Relaxed surfaces of NbZr3Mo4N8 (Pm)

Miller indices refer to the conventional cell with roughly a = 5.5 Å, b = 3.0 Å, c = 10.5 Å, beta = 90.2°. A slab's termination, or an adsorbate's site, needn't be the most stable one. Unless it was free, the lattice is the bulk crystal's, which may come from another functional.

A (10-1) slab (12 Mo, 24 N, 3 Nb and 9 Zr atoms), relaxed in r2SCAN with the first 20 atoms held:
48
Lattice="3.0068 0 0 0 11.86 0 0 0 30.2391" pbc="T T F"
N 1.503 0.634 12.295
Zr 1.503 7.702 12.37
Nb 0 10.988 13
N 0 6.101 13.083
N 0 2.783 13.77
Zr 1.503 4.561 13.821
N 0 8.796 13.761
Mo 1.503 1.363 14.314
N 1.503 11.164 14.619
Mo 0 6.959 14.97
Mo 1.503 9.063 15.252
N 0 4.896 15.551
Mo 0 2.829 15.905
Zr 0 11.492 16.386
N 1.503 1.385 16.452
N 1.503 7.364 16.479
Zr 1.503 5.152 17.239
N 1.503 9.944 17.165
Nb 0 8.437 17.869
N 0 3.551 17.952
Zr 1.503 10.029 7.776
N 0 8.471 8.135
N 0 11.261 8.835
N 0 5.306 8.863
Zr 1.503 7.071 9.014
Mo 1.503 3.951 9.547
N 1.503 1.966 9.928
Mo 0 9.514 10.126
Mo 1.503 11.735 10.269
N 0 7.423 10.709
Mo 0 5.338 11.053
Zr 0 2.191 11.531
N 1.503 3.969 11.617
N 1.503 9.972 11.596
N 0 0.216 18.614
N 0 6.241 18.596
Zr 1.503 2.009 18.677
Mo 1.503 10.714 19.174
N 1.503 8.626 19.471
Mo 0 4.244 19.994
Mo 1.503 6.511 20.059
N 0 2.236 20.328
Mo 0 0.24 20.694
Zr 0 8.95 21.195
N 1.503 4.796 21.412
N 1.503 10.706 21.355
N 1.503 7.543 22.052
Nb 0 6.048 22.328

A (001) slab (4 Mo, 8 N, 1 Nb and 3 Zr atoms), relaxed in r2SCAN with the first 6 atoms held:
16
Lattice="3.0068 0 0 0 5.4971 0 0 0 24.8462" pbc="T T F"
N 0 1.85 11.13
N 0 4.595 11.052
Zr 1.503 3.218 12.152
Mo 0 0.371 12.719
N 1.503 1.525 13.745
N 0 3.998 13.751
Mo 1.503 2.396 7.655
N 0 1.256 8.411
N 1.503 4.172 8.537
Mo 0 3.129 9.497
Zr 1.503 0.402 9.913
Mo 1.503 5.105 14.664
Zr 0 2.263 15.422
N 1.503 3.66 16.305
N 1.503 0.838 16.409
Nb 0 4.963 17.056

A (101) slab (12 Mo, 24 N, 3 Nb and 9 Zr atoms), relaxed in r2SCAN with the first 20 atoms held:
48
Lattice="3.0068 0 0 0 11.855 0 0 0 30.2549" pbc="T T F"
N 1.503 2.654 12.274
Zr 1.503 7.542 12.372
Zr 0 4.293 13.011
N 0 9.155 13.083
N 0 0.599 13.73
N 0 6.487 13.803
Zr 1.503 10.688 13.835
Mo 1.503 1.976 14.361
N 1.503 4.05 14.728
Mo 0 8.267 14.983
Mo 1.503 6.124 15.28
N 0 10.36 15.557
Mo 0 0.545 15.928
Nb 0 3.77 16.367
N 1.503 2.015 16.456
N 1.503 7.893 16.481
N 1.503 5.2 17.146
Zr 1.503 10.089 17.243
Zr 0 6.839 17.883
N 0 11.701 17.954
Zr 1.503 5.217 7.796
N 0 6.763 8.148
N 0 3.981 8.869
N 0 9.933 8.887
Zr 1.503 8.176 9.031
Mo 1.503 11.293 9.57
N 1.503 1.439 9.989
Mo 0 5.713 10.162
Mo 1.503 3.484 10.297
N 0 7.817 10.715
Mo 0 9.887 11.073
Nb 0 1.207 11.511
N 1.503 5.303 11.61
N 1.503 11.317 11.607
N 0 3.126 18.596
Zr 1.503 1.359 18.699
N 0 9.083 18.671
Mo 1.503 4.477 19.206
N 1.503 6.588 19.548
Mo 0 10.931 20.012
Mo 1.503 8.685 20.086
N 0 1.125 20.343
Mo 0 3.094 20.711
Nb 0 6.275 21.118
N 1.503 4.554 21.328
N 1.503 10.388 21.435
N 1.503 7.556 22.066
Zr 0 9.122 22.453

A (10-3) slab (16 Mo, 32 N, 4 Nb and 12 Zr atoms), relaxed in r2SCAN with the first 25 atoms held:
64
Lattice="3.0068 0 0 0 19.5583 0 0 0 26.1714" pbc="T T F"
N 0 4.662 10.842
Mo 0 2.468 10.976
Nb 0 6.942 11.274
N 1.503 8.599 11.413
Zr 0 10.33 11.508
Zr 1.503 15.881 11.738
N 0 17.585 11.865
Zr 1.503 19.328 12.044
Mo 1.503 4.151 12.269
N 1.503 11.817 12.439
N 1.503 2.067 12.486
Mo 0 13.342 12.684
N 1.503 6.288 12.765
N 0 15.311 13.406
Mo 1.503 8.226 13.527
N 0 0.025 13.795
N 0 9.728 13.762
Mo 0 17.389 13.929
Nb 0 2.305 14.227
N 1.503 3.963 14.366
Zr 0 5.693 14.461
Zr 1.503 11.245 14.691
N 0 12.948 14.818
Zr 1.503 14.691 14.997
Mo 1.503 19.073 15.222
N 0 5.268 7.756
Mo 1.503 17.627 7.764
N 0 19.063 7.807
N 0 9.392 7.978
Mo 0 7.128 8.23
N 1.503 13.173 8.335
Nb 0 11.57 8.456
Zr 0 14.85 8.637
Zr 1.503 0.959 8.818
N 0 2.602 8.851
Zr 1.503 4.356 8.936
Mo 1.503 8.867 9.271
N 1.503 16.436 9.454
N 1.503 6.731 9.583
Mo 0 17.931 9.722
N 1.503 10.92 9.884
N 0 0.36 10.447
Mo 1.503 12.859 10.552
N 0 14.354 10.808
N 1.503 7.184 15.399
N 1.503 16.998 15.458
Mo 0 8.694 15.648
N 1.503 1.675 15.725
N 0 10.675 16.302
Mo 1.503 3.627 16.48
N 0 5.104 16.75
N 0 14.874 16.705
Mo 0 12.733 16.955
Nb 0 17.262 17.261
Zr 0 1.047 17.384
N 1.503 18.956 17.383
Zr 1.503 6.717 17.564
Zr 1.503 10.034 17.816
N 0 8.335 17.881
Mo 1.503 14.416 18.036
N 1.503 12.261 18.299
N 1.503 16.488 18.341
N 1.503 2.465 18.393
Mo 0 3.914 18.448

A (112) slab (20 Mo, 40 N, 5 Nb and 15 Zr atoms), relaxed in r2SCAN with the first 26 atoms held:
80
Lattice="6.2657 0 0 2.8906 11.7555 0 0 0 26.7026" pbc="T T F"
Zr 3.545 3.184 11.215
N 2.06 4.971 11.203
N 1.623 1.973 11.348
Zr 5.961 0.705 11.45
Mo 6.591 3.712 11.427
N 7.748 7.521 12.13
N 8.766 10.27 12.215
N 5.917 10.208 12.358
N 4.032 1.312 12.491
Nb 5.84 8.031 13.135
Mo 5.23 5.097 13.207
N 3.957 6.824 13.294
N 3.507 3.853 13.445
Zr 2 5.633 13.416
Mo 2.829 8.591 13.491
Mo 4.188 10.809 13.518
Zr 2.102 2 13.572
N 6.883 3.788 13.561
N 6.445 0.79 13.706
Mo 5.148 2.528 13.784
Zr 7.409 11.277 13.807
N 6.305 6.338 14.487
N 7.323 9.087 14.573
N 4.474 9.024 14.715
N 2.589 0.129 14.849
Nb 4.397 6.848 15.493
N 5.729 0.672 7.847
N 2.545 0.82 7.751
N 6.802 3.825 7.912
N 6.879 9.285 8.598
Nb 8.697 10.652 8.636
Zr 1.041 1.999 8.704
N 3.494 6.234 8.717
Mo 8.076 7.489 8.701
Mo 4.092 1.332 8.795
N 6.41 6.36 8.763
Zr 4.966 8.008 8.761
Zr 5.006 4.525 8.856
Mo 5.621 10.928 8.89
N 3.174 3.241 8.99
Mo 1.733 4.906 9.039
N 2.944 8.658 9.856
N 3.918 11.433 9.937
N 5.484 2.488 10.121
N 7.355 11.424 10.092
Nb 7.284 9.242 10.808
Mo 6.678 6.243 10.865
N 5.395 7.985 10.911
N 4.953 5.034 11.047
Zr 3.443 6.769 11.019
Mo 2.696 0.226 11.194
Mo 4.247 9.724 11.156
Mo 3.806 3.908 15.549
N 2.506 5.63 15.626
N 2.051 2.679 15.844
Zr 6.825 4.419 15.792
Mo 7.659 7.426 15.82
Mo 2.779 9.621 15.85
Zr 0.668 0.815 15.99
N 5.428 2.577 15.981
Mo 3.688 1.346 16.148
N 7.904 11.347 16.135
Zr 5.963 10.023 16.182
N 4.85 5.21 16.824
N 5.83 7.854 16.913
N 3.031 7.803 17.088
N 4.024 10.622 17.223
Mo 2.359 2.728 17.942
Nb 2.999 5.523 17.871
Zr 5.36 3.04 18.149
N 7.22 4.418 18.055
Mo 6.311 6.215 18.056
Mo 7.584 8.386 18.167
Mo 2.318 0.109 18.333
N 3.97 1.297 18.292
N 0.65 1.403 18.305
Zr 8.282 11.35 18.286
Zr 4.408 8.803 18.43
N 6.405 10.06 18.499
N 3.543 3.976 18.972

A (103) slab (16 Mo, 32 N, 4 Nb and 12 Zr atoms), relaxed in r2SCAN with the first 27 atoms held:
64
Lattice="3.0068 0 0 0 19.5492 0 0 0 26.2889" pbc="T T F"
N 0 1.543 10.864
Mo 0 3.675 10.999
Zr 0 18.796 11.272
N 1.503 17.007 11.449
Nb 0 15.379 11.487
Zr 1.503 9.837 11.753
N 0 8.133 11.864
Zr 1.503 6.381 12.052
Mo 1.503 1.965 12.326
N 1.503 13.902 12.439
N 1.503 4.097 12.485
Mo 0 12.364 12.713
N 1.503 19.44 12.88
N 0 10.411 13.409
Mo 1.503 17.46 13.596
N 0 15.952 13.735
N 0 6.179 13.819
Mo 0 8.31 13.954
Zr 0 3.882 14.226
Nb 0 0.466 14.441
N 1.503 2.094 14.403
Zr 1.503 14.473 14.707
N 0 12.769 14.819
Zr 1.503 11.016 15.006
Mo 1.503 6.601 15.28
N 1.503 8.733 15.439
N 1.503 18.538 15.393
N 0 0.89 7.768
N 0 6.697 7.821
Mo 1.503 8.152 7.796
N 0 16.339 7.993
Mo 0 18.568 8.254
N 1.503 12.417 8.358
Zr 0 14.1 8.418
Nb 0 10.858 8.693
N 0 3.571 8.843
Zr 1.503 5.213 8.829
Zr 1.503 1.811 8.924
Mo 1.503 16.802 9.325
N 1.503 9.288 9.484
N 1.503 18.958 9.579
Mo 0 7.787 9.747
N 1.503 14.786 9.952
N 0 5.804 10.45
Mo 1.503 12.824 10.601
N 0 11.315 10.768
Mo 0 17.006 15.689
N 1.503 4.486 15.829
N 0 15.044 16.318
Mo 1.503 2.505 16.519
N 0 10.848 16.719
N 0 1.031 16.788
Mo 0 13.001 16.957
Nb 0 5.071 17.349
N 1.503 6.641 17.418
Zr 0 8.479 17.365
Zr 1.503 18.989 17.563
Zr 1.503 15.669 17.847
N 0 17.379 17.897
Mo 1.503 11.268 18.033
N 1.503 13.466 18.304
N 1.503 3.715 18.425
Mo 0 2.278 18.486
N 1.503 9.371 18.514

A (011) slab (16 Mo, 32 N, 4 Nb and 12 Zr atoms), relaxed in r2SCAN with the first 28 atoms held:
64
Lattice="5.4971 0 0 0.0054 10.9281 0 0 0 26.008" pbc="T T F"
N 1.525 4.651 10.845
N 1.205 10.054 10.828
Mo 3.123 0.151 11.121
Mo 5.139 5.623 11.124
N 4.595 1.649 11.55
N 1.85 1.723 11.571
N 3.688 7.144 11.559
N 0.867 7.241 11.587
Mo 0.371 3.251 12.008
Mo 2.403 8.748 12.018
N 3.998 4.243 12.292
N 4.278 9.648 12.275
Zr 0.475 0.264 12.717
Zr 2.28 5.76 12.726
Zr 3.218 2.292 13.298
Nb 5.011 7.699 13.282
N 1.525 3.824 13.736
N 1.205 9.227 13.719
Mo 5.139 4.796 14.014
Mo 3.128 10.252 14.012
N 4.595 0.821 14.441
N 3.688 6.317 14.45
N 1.85 0.896 14.462
N 0.867 6.414 14.477
Mo 0.371 2.424 14.899
Mo 2.403 7.92 14.909
N 3.998 3.415 15.183
N 4.278 8.821 15.166
Zr 3.019 4.205 7.641
N 1.467 5.48 7.894
Nb 5.304 9.667 7.915
N 1.317 10.9 7.91
Mo 3.023 0.996 8.398
Mo 5.249 6.461 8.439
N 4.553 2.545 8.594
N 1.918 2.732 8.633
N 3.792 8.03 8.676
N 0.907 8.121 8.753
Mo 0.327 4.066 9.087
Mo 2.487 9.517 9.139
N 3.956 5.123 9.383
N 4.31 10.627 9.399
Zr 0.473 1.205 9.654
Zr 2.312 6.617 9.661
Zr 3.224 3.178 10.404
Nb 5.066 8.597 10.422
Zr 2.275 4.856 15.605
Zr 0.488 10.312 15.604
Nb 4.996 6.836 16.316
Zr 3.239 1.369 16.372
N 1.586 2.926 16.636
N 1.146 8.336 16.594
Mo 5.195 3.982 16.914
Mo 3.082 9.418 16.937
N 1.822 0 17.421
N 3.588 5.3 17.368
N 0.885 5.57 17.358
N 4.689 10.726 17.377
Mo 0.334 1.555 17.6
Mo 2.479 7.031 17.552
N 4.108 2.541 18.12
N 4.243 7.943 18.07
Zr 0.288 9.228 18.348
Zr 2.553 3.77 18.37

A (11-2) slab (20 Mo, 40 N, 5 Nb and 15 Zr atoms), relaxed in r2SCAN with the first 32 atoms held:
80
Lattice="6.2657 0 0 -2.8812 11.7578 0 0 0 26.1067" pbc="T T F"
Mo 1.382 0.235 10.915
Zr -0.886 8.982 10.885
N 3.419 10.262 10.96
N 5.876 1.399 11.163
Mo 3.705 6.239 11.238
Mo 2.344 8.494 11.19
Nb 1.511 11.373 11.151
N 3.027 1.476 11.298
Zr 4.518 3.278 11.306
N 2.589 4.476 11.441
Mo 1.297 2.766 11.509
Zr 0.659 5.754 11.535
N -0.372 10.78 12.214
N 0.622 7.942 12.33
N 3.997 7.997 12.451
N 5.003 5.138 12.586
Zr -2.329 10.166 13.243
Mo -0.061 1.42 13.272
N 1.976 11.447 13.317
Nb 2.949 0.8 13.508
N 4.433 2.584 13.52
Mo 0.901 9.679 13.547
Mo 2.262 7.423 13.595
N 1.584 2.66 13.655
Zr 3.075 4.462 13.663
N 1.146 5.66 13.798
Mo -0.146 3.951 13.866
Zr -0.784 6.938 13.892
N 1.067 0.207 14.572
N -0.821 9.127 14.688
N 2.554 9.181 14.809
N 3.56 6.322 14.943
N 2.405 8.595 7.799
N 3.539 5.629 7.852
N 0.416 5.66 7.891
N 1.485 2.634 7.999
Zr 0.703 7.624 8.518
N -1.311 9.022 8.664
N 1.031 0.089 8.83
Zr 1.993 4.495 8.781
Mo -0.147 10.833 8.819
N 4.45 0.172 8.871
Mo -1.172 5.143 8.871
Mo 3.736 7.371 8.896
Nb 2.939 10.186 8.886
Zr -0.289 1.928 8.963
Mo 2.673 1.611 9.11
N 4.153 3.176 9.089
N 1.069 9.632 9.949
N 2.043 6.768 10.003
N -0.812 6.775 10.147
N 0.176 3.95 10.223
Mo 4.778 2.581 15.626
Zr 2.475 11.351 15.646
N 3.392 0.884 15.714
Nb 1.508 2 15.897
N 2.98 3.747 15.896
Mo 0.857 8.601 15.938
Mo -0.544 10.816 15.902
N 0.138 3.888 16.006
Zr 1.651 5.656 16.068
Mo 4.684 5.117 16.188
N -0.288 6.839 16.227
Zr 4.036 8.189 16.264
N 5.871 1.376 16.941
N -2.329 10.35 17.056
N 1.076 10.415 17.229
N 2.108 7.574 17.311
Mo 3.265 3.822 17.906
Zr 3.826 0.895 17.952
Nb 0.151 3.381 18.011
Mo 0.925 0.264 18.165
N 1.954 2.079 18.157
N 1.513 5.031 18.345
Mo -0.637 9.789 18.263
N 4.903 5.021 18.369
Mo 3.297 6.335 18.421
Zr 0.063 6.784 18.371
Zr 2.474 9.369 18.532
N -1.8 8.093 18.627

A (10-2) slab (12 Mo, 24 N, 3 Nb and 9 Zr atoms), relaxed in r2SCAN with the first 21 atoms held:
48
Lattice="3.0068 0 0 0 15.211 0 0 0 26.936" pbc="T T F"
N 1.503 1.134 11.297
N 0 4.702 11.607
Mo 1.503 3.183 11.667
N 1.503 12.15 11.842
Zr 1.503 9.811 11.855
N 0 8.066 12.018
Zr 1.503 6.37 12.224
Zr 0 0.88 13.076
N 1.503 14.375 13.318
N 0 10.402 13.523
Nb 0 12.722 13.504
Mo 0 4.063 13.644
N 1.503 2.519 13.7
N 0 6.134 13.97
Mo 0 8.275 14.08
Mo 1.503 10.177 15.021
N 1.503 12.37 15.094
N 0 0.727 15.403
Mo 1.503 14.419 15.464
N 1.503 8.175 15.639
Zr 1.503 5.836 15.652
N 1.503 5.384 7.696
N 0 8.73 7.768
Mo 1.503 7.234 8.019
N 0 11.974 8.095
Zr 1.503 13.626 8.234
Zr 1.503 10.346 8.451
Zr 0 4.757 9.158
N 1.503 3.065 9.478
N 0 14.368 9.679
Nb 0 1.548 9.759
Mo 0 8.01 9.858
N 1.503 6.528 9.961
N 0 10.095 10.176
Mo 0 12.236 10.265
Mo 1.503 14.175 11.211
N 0 4.116 15.923
Zr 1.503 2.385 16.037
Zr 0 12.07 16.872
N 0 6.664 17.171
Nb 0 8.784 17.173
N 1.503 10.427 17.202
Mo 0 0.017 17.348
N 1.503 13.703 17.539
N 0 2.007 17.672
Mo 0 3.991 18.202
Mo 1.503 6.234 18.47
N 1.503 4.364 19.327

A (104) slab (20 Mo, 40 N, 5 Nb and 15 Zr atoms), relaxed in r2SCAN with the first 32 atoms held:
80
Lattice="3.0068 0 0 0 24.3647 0 0 0 28.2722" pbc="T T F"
Mo 0 2.379 11.983
Zr 0 13.548 12.142
Zr 1.503 20.724 12.052
Mo 1.503 7.544 12.241
N 1.503 11.794 12.535
N 0 6.064 12.562
Nb 0 10.182 12.77
N 1.503 18.51 12.759
N 0 0.525 12.91
Mo 1.503 16.374 12.859
Zr 1.503 4.713 13.706
N 1.503 14.383 13.661
Mo 0 22.87 13.706
N 0 20.738 13.83
N 1.503 8.832 13.894
N 0 3.036 14.023
Zr 1.503 1.319 14.422
Mo 0 7.339 14.353
Zr 0 18.507 14.513
Mo 1.503 12.504 14.611
N 0 11.023 14.933
N 1.503 16.754 14.906
Nb 0 15.142 15.141
N 1.503 23.469 15.129
Mo 1.503 21.334 15.229
N 0 5.484 15.28
N 1.503 19.343 16.031
Mo 0 3.465 16.076
Zr 1.503 9.673 16.077
N 0 1.333 16.2
N 1.503 13.792 16.265
N 0 7.995 16.394
Mo 1.503 21.759 7.654
N 0 20.363 7.861
N 0 14.713 8.444
Zr 1.503 19.072 9.046
N 0 10.686 9.19
Mo 0 12.92 9.169
N 0 17.478 9.222
N 1.503 23.068 9.164
Zr 1.503 15.746 9.497
Mo 0 21.738 9.623
Zr 0 8.522 9.897
Mo 1.503 2.622 9.978
N 1.503 6.858 10.047
N 0 1.205 10.153
N 1.503 13.489 10.434
Mo 1.503 11.317 10.454
Nb 0 5.34 10.55
N 0 19.892 10.593
Zr 1.503 24.142 11.127
N 1.503 9.4 11.329
N 0 15.753 11.44
Mo 0 17.868 11.36
N 1.503 3.886 11.544
N 0 22.438 11.662
Mo 0 12.311 16.741
Zr 1.503 6.29 16.766
Mo 1.503 17.437 16.948
Zr 0 23.377 16.983
N 1.503 21.649 17.334
N 0 16.004 17.395
Mo 1.503 1.969 17.486
N 1.503 4.107 17.468
Nb 0 20.07 17.476
N 0 10.444 17.604
Zr 1.503 14.517 18.363
N 1.503 24.325 18.357
N 0 6.332 18.507
Mo 0 8.501 18.482
N 1.503 18.868 18.703
N 0 12.958 18.885
Mo 0 17.442 18.93
Zr 1.503 11.256 19.045
Zr 0 4.132 19.403
Nb 0 0.834 19.586
N 1.503 2.344 19.606
Mo 1.503 6.93 19.762
N 1.503 9.13 19.767
N 1.503 5.113 20.48

A (101) slab (24 Mo, 48 N, 6 Nb and 18 Zr atoms), relaxed in r2SCAN with the first 40 atoms held:
96
Lattice="6.0137 0 0 0 11.855 0 0 0 30.2549" pbc="T T F"
N 1.503 2.654 12.274
N 4.51 2.654 12.274
Zr 1.503 7.542 12.372
Zr 4.51 7.542 12.372
Zr 0 4.293 13.011
Zr 3.007 4.293 13.011
N 0 9.155 13.083
N 3.007 9.155 13.083
N 0 0.599 13.73
N 3.007 0.599 13.73
N 0 6.487 13.803
N 3.007 6.487 13.803
Zr 1.503 10.688 13.835
Zr 4.51 10.688 13.835
Mo 1.503 1.976 14.361
Mo 4.51 1.976 14.361
N 1.503 4.05 14.728
N 4.51 4.05 14.728
Mo 0 8.267 14.983
Mo 3.007 8.267 14.983
Mo 1.503 6.124 15.28
Mo 4.51 6.124 15.28
N 0 10.36 15.557
N 3.007 10.36 15.557
Mo 0 0.545 15.928
Mo 3.007 0.545 15.928
Nb 0 3.77 16.367
Nb 3.007 3.77 16.367
N 1.503 2.015 16.456
N 4.51 2.015 16.456
N 1.503 7.893 16.481
N 4.51 7.893 16.481
N 1.503 5.2 17.146
N 4.51 5.2 17.146
Zr 1.503 10.089 17.243
Zr 4.51 10.089 17.243
Zr 0 6.839 17.883
Zr 3.007 6.839 17.883
N 0 11.701 17.954
N 3.007 11.701 17.954
Zr 4.438 5.307 7.774
N 3.063 6.781 8.215
N 5.92 6.755 8.239
Zr 5.984 1.863 8.567
N 5.987 3.941 8.86
N 3.105 3.972 8.914
N 0.002 9.833 8.871
N 3.001 9.891 8.851
Zr 1.486 8.064 8.984
Zr 4.505 8.176 9.06
Mo 1.497 11.179 9.477
Mo 4.516 11.197 9.477
N 1.502 1.475 9.87
N 4.501 1.452 9.912
Mo 0.007 5.685 10.074
Mo 3.017 5.728 10.107
Mo 1.606 3.607 10.3
Mo 4.476 3.553 10.399
N 0.011 7.79 10.737
N 2.99 7.821 10.728
Mo 0.001 9.872 11.056
Mo 3.001 9.863 11.065
Nb 0.006 1.226 11.531
Nb 2.987 1.194 11.474
N 1.503 5.316 11.596
N 4.522 5.368 11.568
N 1.511 11.332 11.557
N 4.507 11.309 11.561
N 0 3.119 18.65
N 3.009 3.133 18.643
Zr 1.502 1.358 18.679
N 2.991 9.008 18.711
N 0.002 9.063 18.695
Zr 4.515 1.369 18.751
Mo 1.501 4.502 19.192
Mo 4.515 4.509 19.183
N 1.487 6.603 19.538
N 4.535 6.566 19.544
Mo 3.043 10.839 19.88
Mo 5.928 10.795 19.982
Mo 4.49 8.659 20.147
Mo 1.507 8.699 20.188
N 0.016 1.095 20.426
N 2.997 1.118 20.397
Mo 2.995 3.241 20.802
Mo 0.013 3.253 20.809
Nb 3.006 6.252 21.108
Nb 0.021 6.348 21.16
N 1.506 4.628 21.382
N 4.508 4.563 21.393
N 1.549 10.445 21.437
N 4.424 10.399 21.371
Zr 1.53 0.694 21.72
N 4.472 7.533 21.998
N 1.592 7.566 21.973
Zr 3.094 9.072 22.465
